Relaxed structures: Fm-3m LaSe(100) on R3m BaTiO3(11-20)

6 cells of LaSe(100) on 5 of BaTiO3(11-20), with [03-1] along [1-10-4]; the film is strained by +4.0% and −1.8% in the plane and −0.1% along its normal. The learned potential PET-MAD placed the film on the substrate, for up to three pairs of terminations. DFT then relaxed up to 6 Å on each side of the interface, with the rest of the substrate held and the rest of the film rigid, and the same atoms of each slab alone.

The interface (35 Ba, 24 La, 105 O, 24 Se and 35 Ti atoms), relaxed in r2SCAN+rVV10:
223
Lattice="-8.0184 -5.6645 0 3.9709 -11.3289 0 0 0 44.8" pbc="T T F"
O -2.072 -12.762 7.024
O 1.929 -12.762 7.024
O -6.059 -7.097 7.024
O -2.057 -7.097 7.024
O 1.944 -7.097 7.024
Ba -4.052 -11.351 8.056
Ba -0.05 -11.351 8.056
Ba -4.036 -5.687 8.056
Ba -0.035 -5.687 8.056
Ba -0.019 -0.022 8.056
O -4.089 -14.327 8.199
O -4.073 -8.662 8.199
O -0.072 -8.662 8.199
O -4.058 -2.998 8.199
O -0.056 -2.998 8.199
Ti -2.043 -13.962 8.279
Ti -6.029 -8.298 8.279
Ti -2.028 -8.298 8.279
Ti 1.974 -8.298 8.279
Ti -2.013 -2.634 8.279
O -6.076 -10.085 9.539
O -2.075 -10.085 9.539
O 1.927 -10.085 9.539
O -6.061 -4.42 9.539
O -2.059 -4.42 9.539
O -2.077 -12.835 9.69
O -6.064 -7.171 9.69
O -2.062 -7.171 9.69
O 1.94 -7.171 9.69
O -2.047 -1.506 9.69
O -4.108 -11.381 11.001
O -0.107 -11.381 11.001
O 3.895 -11.381 11.001
Ti -5.976 -11.25 10.997
Ti -1.974 -11.25 10.997
Ti 2.027 -11.25 10.997
O -4.093 -5.716 11.001
O -0.091 -5.716 11.001
Ti -5.96 -5.585 10.997
Ti -1.959 -5.585 10.997
Ba -4.043 -14.17 11.054
Ba -4.028 -8.506 11.054
Ba -0.026 -8.506 11.054
Ba -4.012 -2.841 11.054
Ba -0.011 -2.841 11.054
O -6.072 -9.991 12.418
O -2.071 -9.991 12.418
O 1.931 -9.991 12.418
O -6.057 -4.327 12.418
O -2.055 -4.327 12.418
O -2.078 -12.824 12.454
O -6.065 -7.159 12.454
O -2.063 -7.159 12.454
O 1.938 -7.159 12.454
O -2.048 -1.495 12.454
O -4.108 -14.222 13.849
Ti -2.001 -14.107 13.849
Ba -4.035 -11.333 13.849
Ba -0.033 -11.333 13.849
O -4.093 -8.558 13.849
O -0.091 -8.558 13.849
Ti -5.987 -8.443 13.849
Ti -1.986 -8.443 13.849
Ti 2.016 -8.443 13.849
Ba -4.02 -5.668 13.849
Ba -0.018 -5.668 13.849
O -4.077 -2.893 13.849
O -0.076 -2.893 13.849
Ti -1.97 -2.778 13.849
Ba -0.003 -0.004 13.849
O -2.078 -12.824 15.245
O -6.065 -7.159 15.245
O -2.063 -7.159 15.245
O 1.938 -7.159 15.245
O -2.048 -1.495 15.245
O -6.072 -9.991 15.281
O -2.071 -9.991 15.281
O 1.931 -9.991 15.281
O -6.057 -4.327 15.281
O -2.055 -4.327 15.281
Ba -4.043 -14.165 16.676
O -4.1 -11.39 16.676
O -0.099 -11.39 16.676
Ti -5.995 -11.275 16.676
Ti -1.993 -11.275 16.676
Ti 2.008 -11.275 16.676
Ba -4.027 -8.5 16.676
Ba -0.026 -8.5 16.676
O -4.085 -5.725 16.676
O -0.083 -5.725 16.676
Ti -5.979 -5.61 16.676
Ti -1.978 -5.61 16.676
Ba -4.012 -2.836 16.676
Ba -0.01 -2.836 16.676
O -0.068 -0.061 16.676
O -2.078 -12.824 18.107
O -6.072 -9.991 18.072
O -2.071 -9.991 18.072
O 1.931 -9.991 18.072
O -6.065 -7.159 18.107
O -2.063 -7.159 18.107
O 1.938 -7.159 18.107
O -6.057 -4.327 18.072
O -2.055 -4.327 18.072
O -2.048 -1.495 18.107
O -4.108 -14.222 19.503
Ti -2.001 -14.107 19.503
Ba -4.035 -11.333 19.503
Ba -0.033 -11.333 19.503
O -4.093 -8.558 19.503
O -0.091 -8.558 19.503
Ti -5.987 -8.443 19.503
Ti -1.986 -8.443 19.503
Ti 2.016 -8.443 19.503
Ba -4.02 -5.668 19.503
Ba -0.018 -5.668 19.503
O -4.077 -2.893 19.503
O -0.076 -2.893 19.503
Ti -1.97 -2.778 19.503
Ba -0.003 -0.004 19.503
O -2.064 -12.765 20.925
O -6.033 -7.112 20.941
O -2.038 -7.13 20.94
O -6.066 -9.958 21.041
O 1.946 -9.969 20.997
O -2.068 -9.945 21
O 1.953 -7.125 20.965
O -6.033 -4.286 21
O -2.037 -4.312 20.954
O -2.023 -1.462 20.968
Ti -2.012 -5.679 22.235
Ba -4.074 -14.193 22.251
Ti -2.082 -11.32 22.271
Ti 1.937 -11.341 22.303
Ba -4.054 -8.549 22.302
Ba -0.024 -8.538 22.32
Ti -6.001 -5.656 22.271
Ba -3.994 -2.859 22.251
Ba 0 -2.872 22.299
O -4.064 -11.389 22.419
O -0.058 -11.375 22.392
O -4.021 -5.725 22.383
O -0.056 -5.731 22.387
Ti 1.933 -5.681 22.356
O -0.013 -0.055 22.403
O -2.052 -12.833 23.689
O -1.969 -4.301 23.733
O -5.956 -7.184 23.804
O -2.033 -7.2 23.832
O -2.113 -10.028 23.93
O 1.902 -9.97 23.878
O 1.855 -7.125 23.853
O -6.011 -4.387 23.873
O -2.007 -1.434 23.902
O -6.07 -9.988 23.991
Ti -1.983 -14.112 24.934
Ti -2.002 -3.021 25.006
Ba -0.022 -0.046 25.015
O -4.013 -14.285 25.094
Ba -0.058 -11.438 25.087
Ti -2.091 -8.47 25.13
Ti 2.171 -8.517 25.096
Ti -6.102 -8.4 25.122
O -4 -2.92 25.091
Ba -4.025 -11.422 25.16
Ba -4 -5.622 25.172
O 0.007 -2.818 25.223
Ba -0.062 -5.814 25.345
O -4.154 -8.81 25.603
O -0.297 -8.794 25.659
O -2.005 -13.03 26.453
O -2.353 -7.241 26.519
O -1.957 -4.194 26.471
O -6.03 -7.01 26.607
O 1.916 -7.367 26.682
La 0.625 -9.285 27.876
La -3.894 -7.952 27.933
Se 1.517 -12.398 28.313
La -1.51 -13.458 28.526
Se -2.552 -10.594 28.533
La -7.285 -6.266 28.477
La -5.491 -11.975 28.636
La -1.634 -4.038 28.617
Se -4.29 -14.739 28.692
Se -6.646 -9.209 28.688
Se -4.509 -5.013 28.708
Se -0.502 -6.789 28.855
Se 0.511 -9.787 31.491
Se -3.534 -7.918 31.51
Se -1.492 -13.553 31.63
La 1.501 -12.596 31.631
Se -7.476 -6.084 31.568
La -4.492 -14.581 31.68
Se -5.476 -11.736 31.658
La -2.484 -10.711 31.655
La -6.502 -8.92 31.699
La -0.518 -6.986 31.744
La -4.505 -5.087 31.717
Se -1.518 -4.131 31.683
Se -4.516 -14.531 34.663
La -1.511 -13.587 34.703
Se 1.492 -12.643 34.663
La -5.508 -11.699 34.703
Se -2.505 -10.755 34.663
La 0.5 -9.81 34.703
Se -6.501 -8.867 34.663
La -3.497 -7.922 34.703
Se -0.494 -6.979 34.663
La -7.493 -6.034 34.703
Se -4.49 -5.091 34.663
La -1.486 -4.146 34.703
La -4.519 -14.53 37.554
La 1.489 -12.642 37.554
La -2.508 -10.754 37.554
La -6.504 -8.866 37.554
La -0.497 -6.978 37.554
La -4.493 -5.09 37.554
Se -1.512 -13.585 37.845
Se -5.509 -11.697 37.845
Se 0.499 -9.809 37.845
Se -3.498 -7.921 37.845
Se -7.494 -6.032 37.845
Se -1.487 -4.144 37.845

The strained slab of Fm-3m LaSe(100) alone (24 La and 24 Se atoms), relaxed in r2SCAN+rVV10:
48
Lattice="-8.0184 -5.6645 0 3.9709 -11.3289 0 0 0 22.4" pbc="T T F"
Se -4.51 -14.546 6.497
Se 1.497 -12.658 6.497
Se -2.499 -10.769 6.497
Se -6.496 -8.881 6.497
Se -0.488 -6.993 6.497
Se -4.485 -5.105 6.497
La -1.507 -13.602 6.796
La -5.503 -11.713 6.796
La 0.505 -9.825 6.796
La -3.492 -7.937 6.796
La -7.488 -6.049 6.796
La -1.481 -4.161 6.796
La -4.509 -14.547 9.629
La 1.498 -12.659 9.629
La -2.498 -10.77 9.629
La -6.495 -8.882 9.629
La -0.487 -6.994 9.629
La -4.484 -5.106 9.629
Se -1.506 -13.603 9.718
Se -5.502 -11.714 9.718
Se 0.505 -9.826 9.718
Se -3.491 -7.938 9.718
Se -7.488 -6.05 9.718
Se -1.48 -4.162 9.718
Se -4.509 -14.548 12.684
La -1.504 -13.603 12.724
Se 1.499 -12.66 12.684
La -5.5 -11.715 12.724
Se -2.498 -10.771 12.684
La 0.507 -9.827 12.724
Se -6.494 -8.883 12.684
La -3.49 -7.939 12.724
Se -0.487 -6.995 12.684
La -7.486 -6.05 12.724
Se -4.483 -5.107 12.684
La -1.478 -4.162 12.724
La -4.512 -14.547 15.575
La 1.496 -12.658 15.575
La -2.501 -10.77 15.575
La -6.497 -8.882 15.575
La -0.49 -6.994 15.575
La -4.486 -5.106 15.575
Se -1.505 -13.601 15.866
Se -5.501 -11.713 15.866
Se 0.506 -9.825 15.866
Se -3.49 -7.937 15.866
Se -7.487 -6.049 15.866
Se -1.48 -4.161 15.866
